Relaxed point defects in Pd2B (Pnnm)

Each is one defect in a periodic cell, named by the atoms that it adds and removes. Nearby atoms may have rearranged, and its site needn't be the most stable one. Unless it was free, the lattice is the bulk crystal's, which may come from another functional.

Y in place of one Pd atom (B16Pd31Y), relaxed in r2SCAN:
48
Lattice="-4.7014 -5.1473 6.2908 4.7014 -5.1473 6.2908 4.7014 5.1473 6.2908" pbc="T T T"
Pd -1.107 -1.744 2.999
B -2.094 -2.438 4.582
B 2.299 -2.558 4.706
Pd 1.11 -0.783 4.669
B 2.322 2.473 4.718
Pd 1.208 -3.392 6.293
Pd -1.123 -1.764 6.293
Pd 3.325 -1.592 6.292
Pd 3.524 3.101 6.293
B 4.438 4.852 6.292
Pd 1.127 -6.034 7.849
Pd -3.567 -5.919 7.805
Pd -1.129 -4.304 7.84
Pd 3.462 -4.372 7.851
B 2.301 -2.558 7.879
Pd 1.11 -0.783 7.917
Pd 3.585 0.737 7.886
B 2.322 2.473 7.867
B -2.094 -2.438 8.004
B 0.023 -5.164 9.406
B 4.72 -5.075 9.388
Pd 1.192 -3.368 9.445
Pd 5.932 -3.358 9.394
Pd 3.511 -1.771 9.414
Pd 5.894 1.779 9.431
Pd -1.191 -6.918 9.462
B 4.724 -0.016 9.47
Pd -1.108 -1.743 9.586
Pd 1.275 -5.897 10.941
Pd -1.116 -4.41 10.99
Pd 3.575 -4.295 10.982
B 2.36 -2.537 11.003
Pd 5.829 -0.887 11.027
Pd 3.572 0.844 11.036
Pd 8.164 0.777 11.025
Pd 1.134 -0.772 11.071
Y 0.905 -8.353 12.584
B 0.108 -5.182 12.583
B 4.686 -5.133 12.584
Pd 1.255 -3.406 12.584
Pd 5.858 -3.421 12.584
Pd 3.478 -1.727 12.583
B 4.724 -0.006 12.583
Pd 1.274 -5.898 14.226
Pd 3.575 -4.295 14.185
B 2.361 -2.537 14.164
B 4.721 -5.074 15.779
Pd 5.932 -3.357 15.773
